Relaxed structures: Fm-3m PbSe(100) on F-43m BAs(100)

5 cells of PbSe(100) on 8 of BAs(100), with [031] along [001]; the film is strained by −1.6% and −1.6% in the plane and +0.7% along its normal. The learned potential PET-MAD placed the film on the substrate, for up to three pairs of terminations. DFT then relaxed up to 6 Å on each side of the interface, with the rest of the substrate held and the rest of the film rigid, and the same atoms of each slab alone.

The strained slab of Fm-3m PbSe(100) alone (40 Pb and 40 Se atoms), relaxed in r2SCAN+rVV10:
80
Lattice="6.7606 6.7606 0 -6.7606 6.7606 0 0 0 34.56" pbc="T T F"
Se 2.282 3.943 6.51
Se -1.774 5.295 6.51
Se -5.831 6.647 6.51
Se 3.634 8 6.51
Se -0.422 9.352 6.51
Pb -0.423 2.592 6.571
Pb 4.986 5.296 6.571
Pb 0.929 6.648 6.571
Pb -3.127 8 6.571
Pb 2.281 10.704 6.571
Se -0.422 2.591 9.489
Pb 2.281 3.943 9.46
Pb -1.775 5.295 9.46
Se 4.986 5.295 9.489
Pb -5.831 6.647 9.46
Se 0.93 6.647 9.489
Se -3.127 7.999 9.489
Pb 3.634 7.999 9.46
Pb -0.423 9.351 9.46
Se 2.282 10.703 9.489
Pb -0.421 2.591 12.643
Se 2.283 3.943 12.643
Se -1.773 5.295 12.643
Pb 4.987 5.295 12.643
Se -5.83 6.647 12.643
Pb 0.931 6.647 12.643
Pb -3.126 7.999 12.643
Se 3.635 7.999 12.643
Se -0.421 9.351 12.643
Pb 2.283 10.703 12.643
Se -0.421 2.591 15.736
Pb 2.283 3.943 15.736
Pb -1.773 5.295 15.736
Se 4.987 5.295 15.736
Pb -5.83 6.647 15.736
Se 0.931 6.647 15.736
Se -3.126 7.999 15.736
Pb 3.635 7.999 15.736
Pb -0.421 9.351 15.736
Se 2.283 10.703 15.736
Pb -0.421 2.591 18.828
Se 2.283 3.943 18.828
Se -1.773 5.295 18.828
Pb 4.987 5.295 18.828
Se -5.83 6.647 18.828
Pb 0.931 6.647 18.828
Pb -3.126 7.999 18.828
Se 3.635 7.999 18.828
Se -0.421 9.351 18.828
Pb 2.283 10.703 18.828
Se -0.421 2.591 21.92
Pb 2.283 3.943 21.92
Pb -1.773 5.295 21.92
Se 4.987 5.295 21.92
Pb -5.83 6.647 21.92
Se 0.931 6.647 21.92
Se -3.126 7.999 21.92
Pb 3.635 7.999 21.92
Pb -0.421 9.351 21.92
Se 2.283 10.703 21.92
Pb -0.421 2.59 25.125
Se 2.285 3.939 25.116
Se -1.772 5.292 25.116
Pb 4.987 5.295 25.125
Se -5.828 6.644 25.116
Pb 0.931 6.647 25.125
Pb -3.125 7.999 25.125
Se 3.637 7.996 25.116
Se -0.419 9.348 25.116
Pb 2.283 10.703 25.125
Se -0.422 2.589 28.04
Pb 2.273 3.949 28.023
Pb -1.784 5.301 28.023
Se 4.986 5.293 28.04
Se 0.93 6.646 28.04
Pb -5.84 6.653 28.023
Se -3.126 7.998 28.04
Pb 3.625 8.005 28.023
Pb -0.431 9.357 28.023
Se 2.282 10.702 28.04

The interface (80 As, 80 B, 40 Pb and 40 Se atoms), relaxed in r2SCAN+rVV10:
240
Lattice="6.7606 6.7606 0 -6.7606 6.7606 0 0 0 60.48" pbc="T T F"
B 3.373 3.38 6.601
B 3.373 10.141 6.601
B -3.377 6.761 6.829
B 3.384 6.761 6.829
As 0.004 2.063 7.5
As 0.002 4.701 7.501
As 0.004 8.824 7.5
As 0.002 11.462 7.501
As -3.378 5.024 7.682
As 3.382 5.024 7.682
As -3.376 8.499 7.682
As 3.384 8.499 7.682
B -1.571 1.747 8.837
B 1.58 1.749 8.834
B -1.573 5.011 8.839
B 1.578 5.013 8.837
B -1.571 8.507 8.837
B 1.58 8.509 8.834
B -1.573 11.772 8.839
B 1.578 11.774 8.837
As -5.111 6.762 9.968
As -1.649 6.76 9.969
As 1.65 6.762 9.968
As 5.112 6.76 9.969
As -1.71 3.379 10.077
As 1.713 3.381 10.076
As -1.71 10.14 10.077
As 1.713 10.142 10.076
B 0 0 11.207
B 0.001 3.38 11.232
B -3.38 6.76 11.16
B 0 6.761 11.207
B 3.38 6.76 11.16
B 0.001 10.141 11.232
B -3.38 3.38 11.254
B 3.381 3.38 11.254
As 0 1.69 12.403
As -3.38 5.07 12.403
As 0 5.07 12.403
As 3.38 5.07 12.403
As -3.38 8.451 12.403
As 0 8.451 12.403
As 3.38 8.451 12.403
As 0 11.831 12.403
B -1.69 1.69 13.598
B 1.69 1.69 13.598
B -5.07 5.07 13.598
B -1.69 5.07 13.598
B 1.69 5.07 13.598
B 5.07 5.07 13.598
B -1.69 8.451 13.598
B 1.69 8.451 13.598
As -1.69 3.38 14.793
As 1.69 3.38 14.793
As -5.07 6.761 14.793
As -1.69 6.761 14.793
As 1.69 6.761 14.793
As 5.07 6.761 14.793
As -1.69 10.141 14.793
As 1.69 10.141 14.793
B 0 0 15.989
B -3.38 3.38 15.989
B 0 3.38 15.989
B 3.38 3.38 15.989
B -3.38 6.761 15.989
B 0 6.761 15.989
B 3.38 6.761 15.989
B 0 10.141 15.989
As 0 1.69 17.184
As -3.38 5.07 17.184
As 0 5.07 17.184
As 3.38 5.07 17.184
As -3.38 8.451 17.184
As 0 8.451 17.184
As 3.38 8.451 17.184
As 0 11.831 17.184
B -1.69 1.69 18.379
B 1.69 1.69 18.379
B -5.07 5.07 18.379
B -1.69 5.07 18.379
B 1.69 5.07 18.379
B 5.07 5.07 18.379
B -1.69 8.451 18.379
B 1.69 8.451 18.379
As -1.69 3.38 19.574
As 1.69 3.38 19.574
As -5.07 6.761 19.574
As -1.69 6.761 19.574
As 1.69 6.761 19.574
As 5.07 6.761 19.574
As -1.69 10.141 19.574
As 1.69 10.141 19.574
B 0 0 20.769
B -3.38 3.38 20.769
B 0 3.38 20.769
B 3.38 3.38 20.769
B -3.38 6.761 20.769
B 0 6.761 20.769
B 3.38 6.761 20.769
B 0 10.141 20.769
As 0 1.69 21.964
As -3.38 5.07 21.964
As 0 5.07 21.964
As 3.38 5.07 21.964
As -3.38 8.451 21.964
As 0 8.451 21.964
As 3.38 8.451 21.964
As 0 11.831 21.964
B -1.69 1.69 23.159
B 1.69 1.69 23.159
B -5.07 5.07 23.159
B -1.69 5.07 23.159
B 1.69 5.07 23.159
B 5.07 5.07 23.159
B -1.69 8.451 23.159
B 1.69 8.451 23.159
As -1.69 3.38 24.354
As 1.69 3.38 24.354
As -5.07 6.761 24.354
As -1.69 6.761 24.354
As 1.69 6.761 24.354
As 5.07 6.761 24.354
As -1.69 10.141 24.354
As 1.69 10.141 24.354
B 0.003 0.006 25.55
B -3.373 3.373 25.549
B -3.373 6.77 25.543
B 3.373 6.769 25.548
B -3.387 10.131 25.543
B -0.004 10.137 25.549
B -0.001 3.356 25.561
B 0.001 6.784 25.562
As -3.366 5.077 26.701
As 0.002 5.069 26.696
As 3.366 5.065 26.698
As -0.001 11.832 26.702
As 0.002 1.665 26.808
As -3.378 8.45 26.765
As 0 8.477 26.804
As 3.38 8.451 26.776
B -5.066 5.086 27.859
B -1.652 5.089 27.913
B 1.656 5.051 27.915
B -1.698 11.815 27.858
B -5.032 8.434 28.035
B 5.038 8.434 28.022
B -1.724 8.465 28.036
B 1.721 8.474 28.022
As -5.017 6.673 29.149
As -1.744 10.229 29.146
As -1.508 3.408 29.165
As 1.672 3.416 29.187
As -1.654 6.723 29.186
As 1.509 6.736 29.161
As 4.998 6.674 29.166
As 1.751 10.23 29.169
B -3.248 4.248 29.832
B 3.243 5.898 29.841
B 3.383 4.227 30.28
B -3.372 5.922 30.268
Pb -0.007 11.923 31.292
Se -3.852 6.386 32.237
Se -2.899 10.543 32.249
Pb 1.24 2.396 32.334
Pb -1.241 7.816 32.322
Pb -2.645 3.626 32.523
Se -0.001 5.091 32.468
Pb 2.635 6.566 32.52
Se 5.443 7.728 32.521
Se 1.324 9.209 32.52
Se 1.394 2.373 35.341
Se -1.397 7.798 35.329
Se -2.706 3.721 35.446
Pb -0.002 5.087 35.384
Se 2.705 6.446 35.444
Pb 5.468 7.733 35.414
Pb 1.292 9.193 35.408
Pb -4.079 6.393 35.51
Pb -2.685 10.536 35.512
Se -0.001 11.845 35.452
Pb 1.346 2.376 38.535
Pb -2.71 3.728 38.535
Se -0.006 5.08 38.535
Se -4.062 6.432 38.535
Pb 2.699 6.432 38.535
Pb -1.358 7.785 38.535
Se 5.403 7.785 38.535
Se 1.346 9.137 38.535
Se -2.71 10.489 38.535
Pb -0.006 11.841 38.535
Se 1.346 2.376 41.628
Se -2.71 3.728 41.628
Pb -0.006 5.08 41.628
Pb -4.062 6.432 41.628
Se 2.699 6.432 41.628
Se -1.358 7.785 41.628
Pb 5.403 7.785 41.628
Pb 1.346 9.137 41.628
Pb -2.71 10.489 41.628
Se -0.006 11.841 41.628
Pb 1.346 2.376 44.72
Pb -2.71 3.728 44.72
Se -0.006 5.08 44.72
Se -4.062 6.432 44.72
Pb 2.699 6.432 44.72
Pb -1.358 7.785 44.72
Se 5.403 7.785 44.72
Se 1.346 9.137 44.72
Se -2.71 10.489 44.72
Pb -0.006 11.841 44.72
Se 1.346 2.376 47.813
Se -2.71 3.728 47.813
Pb -0.006 5.08 47.813
Pb -4.062 6.432 47.813
Se 2.699 6.432 47.813
Se -1.358 7.785 47.813
Pb 5.403 7.785 47.813
Pb 1.346 9.137 47.813
Pb -2.71 10.489 47.813
Se -0.006 11.841 47.813
Pb 1.347 2.376 51.017
Pb -2.71 3.728 51.017
Se -0.004 5.077 51.009
Se -4.06 6.429 51.009
Pb 2.699 6.432 51.017
Pb -1.358 7.785 51.017
Se 5.405 7.781 51.009
Se 1.348 9.133 51.009
Se -2.708 10.486 51.009
Pb -0.006 11.841 51.017
Se 1.346 2.375 53.932
Se -2.711 3.727 53.932
Pb -0.016 5.086 53.915
Pb -4.072 6.438 53.915
Se 2.698 6.431 53.932
Se -1.358 7.783 53.932
Pb 5.393 7.79 53.915
Pb 1.336 9.143 53.915
Pb -2.72 10.495 53.915
Se -0.006 11.84 53.932
